Relaxed point defects in AgCuIn2Se4 (I-4)

Each is one defect in a periodic cell, named by the atoms that it adds and removes. Nearby atoms may have rearranged, and its site needn't be the most stable one. Unless it was free, the lattice is the bulk crystal's, which may come from another functional.

Ag in place of one Se atom (Ag7Cu6In12Se23, charge -1), loosely relaxed in r2SCAN+rVV10:
48
Lattice="2.9551 -8.8654 -5.9166 2.9551 8.8654 -5.9166 8.8654 -2.9551 5.9166" pbc="T T T"
Cu 5.955 -2.812 -8.974
In 8.652 0.135 -8.773
Cu 5.347 3.52 -8.254
Se 4.577 -4.335 -7.686
Se 4.609 1.377 -7.529
Se 7.376 -1.786 -7.331
In 5.284 -6.316 -5.987
Ag 3.051 -3.037 -6.045
Ag 3.123 2.978 -6.048
Ag 3.431 -8.455 -5.929
In 6.021 -0.159 -5.885
In 11.883 -0.085 -5.912
Ag 8.824 -3.312 -5.721
Se 13.546 -4.34 -4.538
Se 7.156 -4.866 -4.45
Se 10.248 -1.462 -4.397
Se 4.333 -1.448 -4.381
Se 7.457 1.383 -4.354
Se 4.402 4.568 -4.403
Ag 3.861 -6.996 -3.669
Cu 8.812 -5.929 -3.051
In 5.916 -3.084 -3.064
In 11.818 -3.044 -3.045
Cu 8.866 -0.037 -2.996
Cu 3.002 0.054 -3.037
In 5.879 2.962 -2.926
Se 10.349 -10.45 -1.595
Se 10.242 -4.584 -1.646
Se 7.454 -1.476 -1.646
Se 1.651 -1.358 -1.568
Se 4.292 1.438 -1.573
Se 10.291 1.391 -1.627
Se 7.531 4.514 -1.589
Se 7.637 -7.375 -1.524
Se 4.391 -4.514 -1.425
In 8.924 -2.955 -0.079
Ag 5.877 -0.036 -0.09
Ag 6.06 -6.022 0.029
In 8.984 3 -0.041
In 3.065 -2.835 0.089
Se 10.465 -1.521 1.446
Se 7.33 1.617 1.417
Se 7.35 -4.285 1.531
Se 10.432 -7.429 1.572
Se 4.512 -1.43 1.667
Cu 5.916 -2.912 2.931
In 8.851 0.056 2.856
In 8.884 -5.823 2.972

Ag in place of one Se atom (Ag7Cu6In12Se23, charge -3), relaxed in r2SCAN+rVV10:
48
Lattice="2.9551 -8.8654 -5.9166 2.9551 8.8654 -5.9166 8.8654 -2.9551 5.9166" pbc="T T T"
Cu 5.928 -2.864 -9.065
In 8.37 -0.187 -9.109
Cu 5.15 3.44 -8.382
Se 4.505 -4.308 -7.765
Se 4.557 1.315 -7.533
Se 7.265 -1.865 -7.293
Ag 3.189 3.078 -6.142
Ag 3.044 -3.077 -5.981
In 5.407 -6.035 -5.89
In 5.984 -0.152 -5.875
Ag 9.096 -3.051 -5.786
Ag 3.781 -8.395 -5.406
Se 13.514 -4.35 -4.564
Se 7.439 -4.641 -4.524
Se 4.48 4.61 -4.456
Se 7.429 1.381 -4.353
Se 4.321 -1.449 -4.334
Se 10.353 -1.326 -4.315
Ag 4.319 -6.581 -3.47
In 5.946 -3.118 -3.081
In 11.758 -3.114 -3.06
Cu 8.705 -6.041 -3.003
Cu 8.777 -0.058 -2.964
Cu 2.911 0.022 -2.996
In 5.854 2.982 -2.909
Se 7.285 -7.511 -1.743
Se 10.179 -4.661 -1.63
Se 4.324 -4.606 -1.602
Se 7.39 -1.479 -1.592
Se 10.224 1.389 -1.636
Se 4.218 1.476 -1.566
Se 7.597 4.466 -1.581
Se 10.641 -10.614 -1.423
Se 1.52 -1.191 -1.447
In 8.895 -8.937 -0.257
In 8.898 -2.989 -0.08
Ag 5.751 -0.025 -0.064
Ag 6.006 -6.037 -0.029
In 3.166 -2.749 -0.03
In 8.943 2.917 0.039
Se 10.519 -1.525 1.349
Se 10.263 -7.41 1.476
Se 7.285 -4.317 1.478
Se 7.287 1.51 1.499
Se 4.615 -1.536 1.778
In 8.879 -0.085 2.865
In 8.89 -5.778 3.008
Cu 6.104 -2.908 3.083

Ag in place of one In atom (Ag7Cu6In11Se24, charge -2), relaxed in r2SCAN+rVV10:
48
Lattice="2.9551 -8.8654 -5.9166 2.9551 8.8654 -5.9166 8.8654 -2.9551 5.9166" pbc="T T T"
Ag 5.918 -0.004 -11.825
Cu 5.926 -2.968 -8.9
In 8.864 -0.032 -8.869
Cu 5.901 2.955 -8.852
Se 4.555 -4.357 -7.453
Se 7.278 -1.564 -7.479
Se 4.531 1.544 -7.445
In 5.958 -6 -5.957
Ag 2.959 -2.957 -5.913
Ag 8.875 -2.976 -5.921
In 6.002 0.043 -5.864
Ag 8.835 2.903 -5.917
Ag 2.961 3.012 -5.907
In 5.813 5.879 -5.857
Se 7.439 -4.535 -4.353
Se 4.359 -1.371 -4.373
Se 10.3 -1.403 -4.353
Se 4.358 -7.293 -4.329
Se 13.378 -4.535 -4.348
Se 7.498 1.373 -4.328
Se 4.338 4.512 -4.333
Cu 8.885 -5.912 -2.982
In 5.879 -2.959 -2.962
In 11.863 -2.957 -2.956
Cu 8.869 -0.025 -2.997
Cu 2.944 0.005 -2.943
In 11.776 2.935 -2.935
Ag 5.924 2.951 -2.938
Cu 8.88 5.907 -2.935
Se 10.285 -10.392 -1.586
Se 7.501 -7.32 -1.582
Se 10.253 -4.502 -1.571
Se 1.552 -1.418 -1.59
Se 7.481 -1.414 -1.572
Se 4.329 1.368 -1.583
Se 10.202 1.393 -1.557
Se 7.483 4.555 -1.576
Se 4.314 -4.49 -1.54
In 8.822 3.048 -0.058
In 8.875 -8.875 -0.01
In 8.859 -2.956 0.001
Ag 5.872 0.007 -0.015
Se 7.3 -4.351 1.542
Se 10.421 -1.572 1.546
Se 7.332 1.575 1.527
Se 10.407 -7.48 1.569
Se 4.504 -1.59 1.559
In 8.903 0.045 2.943

Ag in place of one In atom (Ag7Cu6In11Se24, charge -1, atomic moments summing to 0.8 μB), relaxed in r2SCAN+rVV10:
48
Lattice="2.9551 -8.8654 -5.9166 2.9551 8.8654 -5.9166 8.8654 -2.9551 5.9166" pbc="T T T"
Cu 5.924 -2.975 -8.901
In 8.864 -0.026 -8.878
Cu 5.903 2.956 -8.854
Se 7.282 -1.567 -7.473
Se 4.557 -4.366 -7.449
Se 4.535 1.545 -7.449
In 5.962 -6 -5.937
Ag 2.96 -2.96 -5.914
Ag 8.875 -2.986 -5.935
In 5.979 0.033 -5.858
Ag 8.85 2.9 -5.929
In 5.827 5.883 -5.87
Se 7.445 -4.53 -4.351
Se 13.394 -4.527 -4.35
Se 4.351 -1.377 -4.366
Se 10.277 -1.406 -4.361
Se 4.352 -7.296 -4.331
Se 7.492 1.398 -4.328
Se 4.324 4.495 -4.346
Cu 8.884 -5.91 -2.982
In 5.878 -2.963 -2.957
Cu 8.865 -0.011 -2.993
In 11.854 -2.96 -2.939
Cu 2.954 0.015 -2.932
In 11.793 2.944 -2.949
Ag 5.929 2.978 -2.926
Cu 8.888 5.899 -2.943
Se 10.276 -10.392 -1.586
Se 7.496 -7.318 -1.585
Se 10.25 -4.509 -1.569
Se 1.555 -1.418 -1.585
Se 7.475 -1.41 -1.568
Se 4.336 1.385 -1.588
Se 10.205 1.408 -1.561
Se 7.505 4.551 -1.572
Se 4.318 -4.501 -1.537
In 8.873 -8.867 -0.014
In 8.866 -2.952 0.003
Ag 0.011 0.008 -0.008
Ag 5.861 0.005 -0.015
Ag 11.813 0.049 -0.015
In 8.819 3.03 -0.025
Se 7.302 -4.351 1.538
Se 10.428 -1.571 1.548
Se 7.321 1.564 1.535
Se 10.409 -7.487 1.568
Se 4.498 -1.596 1.563
In 8.901 0.036 2.947

Cu in place of one Se atom (Ag6Cu7In12Se23, charge +1), relaxed in r2SCAN+rVV10:
48
Lattice="2.9551 -8.8654 -5.9166 2.9551 8.8654 -5.9166 8.8654 -2.9551 5.9166" pbc="T T T"
Cu 6.004 -2.849 -8.861
Cu 5.684 3.073 -8.944
Se 4.633 -4.499 -7.45
Se 4.577 1.516 -7.527
Se 7.396 -1.528 -7.441
In 11.57 -0.091 -6.022
Ag 8.863 2.866 -5.977
Cu 3.065 -5.706 -5.92
In 5.942 -0.021 -5.891
Ag 3.004 2.919 -5.935
In 5.947 5.861 -5.884
Ag 8.766 -3.141 -5.804
In 5.673 -6.356 -5.677
Ag 3.603 -8.264 -5.239
Se 7.29 -4.734 -4.364
Se 13.574 -4.374 -4.404
Se 4.329 -1.422 -4.38
Se 10.173 -1.462 -4.332
Se 7.435 1.413 -4.31
Se 4.354 4.498 -4.315
In 5.655 -8.792 -3.273
Cu 8.875 -5.945 -3.001
In 5.889 -3.005 -2.986
In 11.847 -2.984 -2.993
Cu 8.865 5.809 -3.012
Cu 2.975 -0.069 -2.895
Cu 8.854 0.02 -2.947
In 5.894 2.963 -2.846
Se 7.386 -7.389 -1.746
Se 4.282 -4.576 -1.627
Se 10.261 -4.55 -1.623
Se 7.475 -1.445 -1.598
Se 10.3 1.395 -1.579
Se 4.331 1.355 -1.491
Se 7.527 4.527 -1.491
Se 1.56 -1.306 -1.372
Se 10.509 -10.396 -1.297
Ag 11.856 -5.958 -0.079
In 8.901 -2.972 -0.05
Ag 5.96 -0.037 0.027
In 9.026 3.009 0.018
Se 10.233 -7.487 1.446
Se 7.326 -4.371 1.506
Se 10.476 -1.64 1.545
Se 7.399 1.599 1.52
Se 4.538 -1.586 1.596
In 8.916 -0.017 2.861
In 8.882 -5.773 3.073

Cu in place of one Se atom (Ag6Cu7In12Se23, charge -1), relaxed in r2SCAN+rVV10:
48
Lattice="2.9551 -8.8654 -5.9166 2.9551 8.8654 -5.9166 8.8654 -2.9551 5.9166" pbc="T T T"
Cu 5.963 -2.794 -8.979
In 8.563 0.191 -8.754
Cu 5.557 3.273 -8.444
Se 4.561 -4.31 -7.711
Se 4.55 1.403 -7.45
Se 7.362 -1.758 -7.326
In 5.312 -6.253 -6.022
Ag 3.023 -3.038 -6.046
Ag 3.047 2.967 -5.951
Ag 3.436 -8.399 -5.888
In 5.985 -0.15 -5.872
In 11.863 -0.084 -5.925
Ag 8.991 2.834 -5.888
Ag 8.85 -3.273 -5.725
Se 7.18 -4.841 -4.461
Se 13.551 -4.314 -4.538
Se 4.312 -1.457 -4.367
Se 10.252 -1.446 -4.371
Se 4.405 4.57 -4.393
Se 7.445 1.374 -4.34
Cu 4.102 -6.986 -3.864
Cu 8.815 -5.925 -3.058
In 5.921 -3.08 -3.062
In 11.838 -3.026 -3.025
Cu 2.979 0.032 -3.007
Cu 8.867 -0.023 -2.966
In 5.88 2.967 -2.923
Se 10.343 -10.45 -1.59
Se 10.235 -4.57 -1.65
Se 7.441 -1.467 -1.629
Se 4.289 1.436 -1.573
Se 10.3 1.391 -1.607
Se 7.532 4.524 -1.593
Se 7.614 -7.372 -1.544
Se 4.399 -4.529 -1.453
Se 1.623 -1.363 -1.535
In 8.896 -2.971 -0.071
Ag 5.852 -0.047 -0.059
In 8.992 3.02 -0.042
In 3.069 -2.854 0.077
Se 7.327 1.628 1.405
Se 7.346 -4.321 1.547
Se 10.419 -1.556 1.488
Se 10.464 -7.484 1.559
Se 4.46 -1.418 1.693
Cu 5.918 -2.9 2.913
In 8.826 0.063 2.857
In 8.916 -5.864 2.967

Cu in place of one Se atom (Ag6Cu7In12Se23, charge -3), loosely relaxed in r2SCAN+rVV10:
48
Lattice="2.9551 -8.8654 -5.9166 2.9551 8.8654 -5.9166 8.8654 -2.9551 5.9166" pbc="T T T"
Cu 5.971 -2.783 -8.91
In 8.271 0.635 -8.74
Cu 6.233 2.551 -8.218
Se 4.582 -4.287 -7.653
Se 7.379 -1.574 -7.39
Se 4.423 1.427 -7.177
In 5.544 -6.364 -6.166
Ag 8.8 -3.131 -5.761
In 5.917 -0.199 -5.795
Cu 3.85 -7.014 -4.505
Se 7.254 -4.791 -4.46
Se 13.46 -4.328 -4.439
Se 7.484 1.378 -4.411
Se 4.393 4.651 -4.412
Se 2.247 -5.275 -4.3
Se 4.289 -1.56 -4.33
Se 10.291 -1.399 -4.349
In 5.966 3.053 -3.062
Cu 8.829 -5.896 -2.98
In 5.918 -3.135 -2.997
Cu 2.964 0.02 -2.99
In 11.818 -2.955 -2.902
Cu 8.895 0.041 -2.947
Se 1.545 -1.488 -1.767
Se 10.191 -10.312 -1.668
Se 7.435 -1.421 -1.664
Se 4.466 1.42 -1.745
Se 10.295 1.542 -1.701
Se 7.488 4.622 -1.615
Se 7.562 -7.34 -1.506
Se 10.225 -4.538 -1.52
Se 4.414 -4.478 -1.322
In 8.963 3.041 -0.105
Ag 11.722 -6.171 0.021
In 8.759 -2.931 0.002
In 2.968 -2.701 -0.003
Ag 5.866 -0.045 -0.007
Ag 11.701 0.209 0.006
In 9.023 -8.772 0.131
Ag 6.176 -5.884 0.128
Se 7.322 1.673 1.442
Se 10.402 -1.535 1.505
Se 7.116 -3.995 1.644
Se 4.153 -1.131 1.643
In 8.982 -6.061 2.245
Cu 5.589 -2.559 2.87
In 8.853 0.102 2.879
Ag 8.932 -2.92 5.594

Cu in place of one In atom (Ag6Cu7In11Se24, charge -2), relaxed in r2SCAN+rVV10:
48
Lattice="2.9551 -8.8654 -5.9166 2.9551 8.8654 -5.9166 8.8654 -2.9551 5.9166" pbc="T T T"
Cu 5.965 -3.009 -8.928
In 8.861 -0.028 -8.879
Cu 5.916 2.944 -8.865
Se 4.541 -4.365 -7.47
Se 7.264 -1.543 -7.477
Se 4.523 1.556 -7.448
In 5.992 -5.987 -5.991
Ag 8.913 -3.003 -5.986
Ag 2.964 -2.953 -5.913
In 11.815 -0.013 -5.923
Ag 8.798 2.877 -5.859
In 6.004 0.079 -5.839
Ag 3.003 3.043 -5.839
In 5.825 5.844 -5.832
Se 4.377 -7.29 -4.368
Se 13.367 -4.561 -4.362
Se 7.454 -4.524 -4.364
Se 4.361 -1.366 -4.366
Se 10.26 -1.401 -4.359
Se 7.368 1.484 -4.215
Se 4.476 4.415 -4.22
Cu 8.873 -5.917 -2.973
In 5.887 -2.958 -2.961
In 11.857 -2.953 -2.963
Cu 8.838 0.04 -3.012
Cu 5.921 2.95 -2.965
Cu 3.02 0.048 -2.885
In 11.8 2.951 -2.927
Cu 8.803 5.854 -2.921
Se 4.456 1.519 -1.686
Se 7.366 4.402 -1.689
Se 10.237 -10.426 -1.588
Se 7.473 -7.309 -1.561
Se 10.249 -4.499 -1.57
Se 1.598 -1.415 -1.569
Se 7.485 -1.403 -1.573
Se 4.327 -4.503 -1.541
Se 10.239 1.388 -1.54
Ag 5.834 0.043 -0.067
In 8.788 3.036 -0.084
In 8.859 -2.948 0.008
Ag 11.819 5.896 -0.001
Se 4.514 -1.571 1.543
Se 7.316 1.561 1.531
Se 10.406 -7.486 1.565
Se 7.303 -4.352 1.554
Se 10.436 -1.585 1.571
In 8.877 0.015 2.947

Cu in place of one In atom (Ag6Cu7In11Se24, charge -1, atomic moments summing to 0.8 μB), relaxed in r2SCAN+rVV10:
48
Lattice="2.9551 -8.8654 -5.9166 2.9551 8.8654 -5.9166 8.8654 -2.9551 5.9166" pbc="T T T"
Cu 5.954 -3.018 -8.922
In 8.863 -0.023 -8.884
Cu 5.92 2.946 -8.869
Se 4.545 -4.375 -7.467
Se 7.265 -1.546 -7.472
Se 4.526 1.559 -7.456
In 5.993 -5.98 -5.962
Ag 8.908 -3.002 -5.995
Ag 2.964 -2.954 -5.919
Ag 8.811 2.878 -5.869
Ag 2.987 3.03 -5.864
In 5.971 0.068 -5.838
In 5.852 5.852 -5.849
Se 4.374 -7.294 -4.369
Se 13.38 -4.555 -4.365
Se 7.465 -4.517 -4.361
Se 4.352 -1.375 -4.361
Se 10.247 -1.4 -4.369
Se 7.361 1.505 -4.222
Se 4.466 4.404 -4.245
Cu 8.873 -5.916 -2.971
In 5.89 -2.961 -2.96
In 11.847 -2.957 -2.951
Cu 8.837 0.043 -3.005
Cu 3.022 0.049 -2.884
Cu 5.917 2.972 -2.944
In 11.817 2.958 -2.943
Cu 8.82 5.851 -2.924
Se 4.445 1.526 -1.683
Se 7.39 4.404 -1.679
Se 10.235 -10.424 -1.583
Se 7.467 -7.306 -1.561
Se 10.245 -4.502 -1.568
Se 1.6 -1.42 -1.561
Se 7.477 -1.397 -1.569
Se 4.335 -4.512 -1.543
Se 10.238 1.401 -1.549
Ag 5.823 0.04 -0.064
In 8.789 3.014 -0.052
In 8.86 -8.868 -0.011
In 8.865 -2.943 0.011
Se 7.304 1.552 1.537
Se 10.414 -7.49 1.562
Se 7.307 -4.351 1.551
Se 4.514 -1.578 1.552
Se 10.439 -1.583 1.572
In 8.874 0.008 2.948
Ag 8.869 -2.961 5.904

In in place of one Se atom (Ag6Cu6In13Se23, charge +1), relaxed in r2SCAN+rVV10:
48
Lattice="2.9551 -8.8654 -5.9166 2.9551 8.8654 -5.9166 8.8654 -2.9551 5.9166" pbc="T T T"
Cu 6.079 -2.83 -8.912
In 8.708 -0.128 -8.705
Cu 5.569 3.217 -8.569
Se 4.495 -4.19 -7.726
Se 4.578 1.423 -7.449
Se 7.372 -1.789 -7.206
In 5.595 -5.848 -6.088
Ag 3.017 -2.955 -5.981
In 11.789 -0.023 -5.904
Ag 3.034 2.952 -5.939
In 5.997 -0.093 -5.82
Ag 8.998 -3.237 -5.691
Se 7.302 -4.704 -4.37
Se 13.466 -4.449 -4.357
Se 4.4 4.55 -4.38
Se 4.33 -1.41 -4.345
Se 10.257 -1.393 -4.318
Se 7.479 1.413 -4.324
In 4.035 -7.299 -4.236
Cu 8.846 -5.913 -2.98
In 5.93 -2.981 -3.001
In 11.787 -2.992 -2.959
Cu 3.04 0.09 -2.986
Cu 8.856 0.02 -2.933
In 5.926 2.995 -2.919
Se 10.27 -10.331 -1.629
Se 7.52 -7.384 -1.611
Se 10.216 -4.536 -1.582
Se 1.695 -1.372 -1.579
Se 7.449 -1.397 -1.577
Se 10.327 1.394 -1.59
Se 7.57 4.537 -1.575
Se 4.382 -4.545 -1.535
Se 4.302 1.496 -1.546
Ag 11.679 5.773 -0.265
Ag 5.999 -6.008 -0.018
In 3.046 -2.933 0.048
In 8.869 -2.934 -0.03
Ag 5.86 0.02 -0.047
In 8.958 2.967 -0.035
Se 10.441 -7.451 1.511
Se 7.329 -4.345 1.53
Se 10.444 -1.56 1.516
Se 7.299 1.639 1.457
Se 4.515 -1.497 1.607
In 8.866 0.077 2.827
Cu 5.952 -2.926 2.893
In 8.908 -5.85 2.966

In in place of one Se atom (Ag6Cu6In13Se23, charge +3), relaxed in r2SCAN+rVV10:
48
Lattice="2.9551 -8.8654 -5.9166 2.9551 8.8654 -5.9166 8.8654 -2.9551 5.9166" pbc="T T T"
Cu 5.97 -3.019 -8.857
In 9.061 -0.276 -8.678
Cu 5.497 3.362 -8.514
Se 4.605 1.405 -7.562
Se 4.456 -4.297 -7.503
Se 7.327 -1.677 -7.4
In 6.073 -5.721 -6.145
Ag 3.089 2.949 -6.035
In 11.787 -0.026 -5.89
In 5.88 5.939 -5.882
Ag 8.817 -3.197 -5.757
In 6.009 -0.036 -5.843
Se 4.341 -1.352 -4.371
Se 10.215 -1.426 -4.387
Se 7.529 1.4 -4.351
Se 4.372 4.494 -4.367
Se 13.434 -4.547 -4.311
Se 7.347 -4.662 -4.2
In 3.69 -7.361 -4.08
Cu 8.958 -5.963 -2.968
In 11.735 -3.018 -3.013
Cu 8.904 0.006 -2.964
Cu 2.971 0.071 -3.011
In 5.977 2.97 -2.971
In 5.858 -2.891 -2.94
Se 10.268 -10.341 -1.608
Se 7.513 -7.322 -1.596
Se 10.21 -4.515 -1.561
Se 7.489 -1.376 -1.604
Se 1.624 -1.342 -1.581
Se 4.365 1.394 -1.598
Se 10.316 1.388 -1.611
Se 4.349 -4.493 -1.505
Se 7.508 4.542 -1.547
Ag 11.608 5.749 -0.19
In 8.941 2.95 -0.065
Ag 5.962 -5.953 -0.021
Ag 11.825 -5.822 -0.016
In 8.856 -2.906 -0.022
Ag 5.988 0.061 -0.044
Se 10.405 -7.413 1.497
Se 7.294 -4.308 1.52
Se 4.604 -1.557 1.482
Se 10.491 -1.536 1.462
Se 7.377 1.602 1.508
In 8.926 0.005 2.844
Cu 5.93 -2.944 2.939
In 8.849 -5.822 2.956

In in place of one Se atom (Ag6Cu6In13Se23, charge -1), relaxed in r2SCAN+rVV10:
48
Lattice="2.9551 -8.8654 -5.9166 2.9551 8.8654 -5.9166 8.8654 -2.9551 5.9166" pbc="T T T"
Cu 6.076 -2.883 -8.805
Cu 5.518 3.199 -8.514
Se 4.687 -4.345 -7.548
Se 7.457 -1.545 -7.425
Se 4.464 1.498 -7.271
Ag 3.095 -3.009 -6.012
Ag 8.911 -3.024 -5.861
In 6.027 -0.102 -5.882
In 5.704 -6.196 -5.8
In 3.506 -7.366 -4.42
Se 7.455 -4.614 -4.413
Se 4.404 -1.439 -4.35
Se 7.519 1.385 -4.355
Se 4.418 4.564 -4.365
Se 13.379 -4.617 -4.322
Se 10.33 -1.383 -4.341
In 5.771 -8.511 -3.075
Cu 8.902 -5.873 -2.988
In 5.996 -3.029 -3.013
In 11.879 -2.952 -2.951
Cu 3.077 0.033 -2.986
Cu 8.893 -0.014 -2.957
In 5.95 2.961 -2.964
Se 10.192 -10.335 -1.716
Se 4.37 -4.53 -1.557
Se 10.316 -4.523 -1.573
Se 7.507 -1.426 -1.575
Se 1.661 -1.346 -1.565
Se 4.408 1.437 -1.595
Se 10.283 1.42 -1.583
Se 7.54 4.524 -1.584
Se 7.618 -7.293 -1.543
Ag 11.44 5.595 -0.361
In 8.92 -8.847 0.018
Ag 5.966 -5.98 -0.043
In 8.928 -2.956 -0.031
In 3.041 -2.909 0.035
Ag 5.87 -0.053 -0.034
In 8.836 2.916 -0.006
Ag 11.76 0.079 0.107
Se 7.326 -4.33 1.505
Se 7.298 1.532 1.531
Se 10.437 -7.365 1.581
Se 10.429 -1.595 1.588
Se 4.463 -1.495 1.611
Cu 5.888 -2.963 2.843
In 8.867 -5.814 2.986
In 8.955 0.093 2.967

In in place of one Se atom (Ag6Cu6In13Se23, charge -3), relaxed in r2SCAN+rVV10:
48
Lattice="2.9551 -8.8654 -5.9166 2.9551 8.8654 -5.9166 8.8654 -2.9551 5.9166" pbc="T T T"
Cu 5.984 -2.93 -8.882
Cu 5.458 3.264 -8.592
Se 4.649 -4.399 -7.569
Se 7.364 -1.564 -7.503
Se 4.433 1.488 -7.362
Ag 3.078 -3.112 -5.954
Ag 9.022 -2.859 -5.989
In 5.985 -0.09 -5.95
Ag 3.063 8.56 -5.802
In 5.893 -6.064 -5.68
In 3.58 -6.951 -4.48
Se 7.653 -4.44 -4.408
Se 4.38 -1.413 -4.372
Se 10.356 -1.304 -4.357
Se 7.492 1.401 -4.433
Se 4.448 4.614 -4.437
Se 13.269 -4.639 -4.334
In 5.544 -8.619 -3.393
In 5.963 -3.038 -3.036
In 11.787 -2.971 -2.968
Cu 2.993 0.042 -3.003
Cu 8.853 0.029 -3
In 5.894 2.955 -3.026
Cu 8.827 -5.92 -2.903
Se 7.452 -7.45 -1.684
Se 4.358 -4.586 -1.632
Se 1.642 -1.389 -1.603
Se 7.485 -1.398 -1.621
Se 4.358 1.45 -1.619
Se 10.209 1.457 -1.594
Se 7.52 4.46 -1.606
Se 10.358 -10.533 -1.514
Se 10.281 -4.557 -1.523
In 8.953 -8.796 -0.089
Ag 6.045 -5.995 -0.108
In 8.879 -2.935 -0.05
Ag 5.828 -0.064 -0.072
In 3.181 -2.869 -0.029
Ag 11.806 0.144 0.003
In 8.748 2.854 0.035
Se 7.136 -4.181 1.415
Se 10.428 -1.547 1.506
Se 10.238 -7.244 1.618
Se 7.235 1.465 1.597
Se 4.497 -1.471 1.682
In 8.684 -5.649 2.944
Cu 5.874 -2.843 3.034
In 8.901 -0.017 3.017

In in place of one Se atom (Ag6Cu6In13Se23, charge +2, atomic moments summing to 0.7 μB), relaxed in r2SCAN+rVV10:
48
Lattice="2.9551 -8.8654 -5.9166 2.9551 8.8654 -5.9166 8.8654 -2.9551 5.9166" pbc="T T T"
Cu 6.025 -2.912 -8.884
In 8.84 -0.158 -8.719
Cu 5.563 3.276 -8.573
Se 4.486 -4.242 -7.619
Se 4.626 1.408 -7.519
Se 7.373 -1.759 -7.285
In 5.729 -5.855 -6.044
Ag 2.988 -2.92 -5.964
Ag 3.082 2.938 -6.019
In 11.789 -0.03 -5.9
In 6.009 -0.092 -5.826
Ag 8.933 -3.239 -5.719
Se 4.327 -1.388 -4.353
Se 4.379 4.523 -4.383
Se 7.309 -4.68 -4.306
Se 13.455 -4.495 -4.341
Se 10.241 -1.416 -4.35
Se 7.485 1.409 -4.331
In 3.944 -7.317 -4.176
Cu 8.876 -5.929 -2.971
In 11.773 -3.002 -2.98
In 5.902 -2.94 -2.97
Cu 8.877 0.012 -2.963
Cu 3.001 0.093 -3.001
In 5.922 2.98 -2.932
Se 10.283 -10.328 -1.621
Se 7.513 -7.352 -1.588
Se 10.211 -4.523 -1.58
Se 1.666 -1.353 -1.578
Se 7.467 -1.379 -1.589
Se 10.321 1.389 -1.608
Se 7.544 4.53 -1.572
Se 4.373 -4.519 -1.517
Se 4.307 1.45 -1.548
Ag 11.654 5.775 -0.221
In 8.949 2.951 -0.052
Ag 5.975 -5.977 -0.002
In 2.997 -2.923 0.047
In 8.87 -2.911 -0.033
Ag 5.908 0.034 -0.043
Se 10.417 -7.426 1.504
Se 7.316 -4.315 1.523
Se 10.472 -1.533 1.477
Se 7.324 1.632 1.482
Se 4.555 -1.52 1.57
In 8.899 0.059 2.823
Cu 5.947 -2.935 2.93
In 8.879 -5.831 2.963

In in place of one Se atom (Ag6Cu6In13Se23, charge -2, atomic moments summing to 0.6 μB), relaxed in r2SCAN+rVV10:
48
Lattice="2.9551 -8.8654 -5.9166 2.9551 8.8654 -5.9166 8.8654 -2.9551 5.9166" pbc="T T T"
Cu 6.028 -2.878 -8.874
Cu 5.575 3.161 -8.598
Se 4.65 -4.327 -7.579
Se 7.401 -1.541 -7.473
Se 4.437 1.521 -7.306
Ag 3.069 -3.028 -5.991
Ag 8.934 -2.945 -5.923
In 5.991 -0.083 -5.926
In 5.719 -6.092 -5.748
In 3.573 -7.291 -4.449
Se 13.306 -4.62 -4.354
Se 7.519 -4.526 -4.417
Se 4.387 -1.412 -4.36
Se 10.335 -1.351 -4.359
Se 7.495 1.391 -4.388
Se 4.415 4.588 -4.412
In 5.738 -8.539 -3.174
Cu 8.874 -5.876 -2.97
In 5.973 -3.014 -3.02
In 11.853 -2.946 -2.964
Cu 8.883 0.012 -2.979
Cu 3.054 0.055 -2.977
In 5.912 2.967 -3.003
Se 10.206 -10.379 -1.672
Se 7.564 -7.317 -1.57
Se 4.359 -4.53 -1.587
Se 10.291 -4.51 -1.563
Se 1.638 -1.365 -1.609
Se 7.49 -1.391 -1.598
Se 10.249 1.449 -1.599
Se 4.364 1.491 -1.595
Se 7.508 4.504 -1.599
Ag 11.558 5.627 -0.261
Ag 5.965 -5.962 -0.057
Ag 5.82 -0.041 -0.072
In 8.933 -8.815 -0.009
In 3.069 -2.883 -0.009
In 8.9 -2.922 -0.042
In 8.78 2.895 -0.004
Ag 11.744 0.103 0.07
Se 7.259 -4.263 1.471
Se 7.248 1.51 1.541
Se 10.387 -7.342 1.597
Se 10.415 -1.569 1.577
Se 4.476 -1.497 1.614
In 8.811 -5.768 2.933
Cu 5.859 -2.933 2.898
In 8.912 0.074 2.984

In in place of one Ag atom (Ag5Cu6In13Se24, charge +2), relaxed in r2SCAN+rVV10:
48
Lattice="2.9551 -8.8654 -5.9166 2.9551 8.8654 -5.9166 8.8654 -2.9551 5.9166" pbc="T T T"
Cu 5.931 -2.936 -8.895
Cu 5.895 2.955 -8.887
In 8.892 -0.08 -8.808
Se 4.514 -4.296 -7.498
Se 7.256 -1.561 -7.454
Se 4.544 1.565 -7.481
In 5.965 -5.84 -6.006
In 2.956 -8.86 -5.918
Ag 8.809 -2.999 -5.905
In 5.892 0.014 -5.882
In 11.767 0.053 -5.851
Ag 2.965 2.932 -5.908
In 5.973 5.84 -5.84
Se 4.388 -7.289 -4.377
Se 13.341 -4.515 -4.374
Se 10.219 -1.402 -4.384
Se 7.479 1.387 -4.36
Se 4.341 4.51 -4.352
Se 7.434 -4.552 -4.324
Se 4.334 -1.385 -4.34
Cu 8.873 -5.909 -2.966
In 5.907 -2.931 -2.952
Cu 8.858 -0.011 -2.967
In 5.918 2.939 -2.976
In 11.741 2.92 -3
Cu 8.87 5.885 -2.954
In 11.765 -2.875 -2.902
Cu 2.953 0 -2.941
Se 10.255 -10.389 -1.565
Se 7.49 -7.313 -1.588
Se 4.325 -4.512 -1.591
Se 10.246 -4.515 -1.584
Se 7.481 -1.393 -1.563
Se 4.349 1.39 -1.566
Se 10.251 1.354 -1.562
Se 7.455 4.522 -1.567
Se 1.577 -1.43 -1.539
In 8.816 2.911 -0.084
Ag 5.9 -5.915 -0.023
Ag 11.811 -5.875 0.003
In 8.858 -2.956 -0.024
Ag 5.937 0.021 -0.003
Se 7.295 -4.337 1.536
Se 10.437 -1.607 1.549
Se 10.43 -7.452 1.568
Se 4.555 -1.559 1.57
Se 7.327 1.579 1.572
In 8.956 0.037 2.884
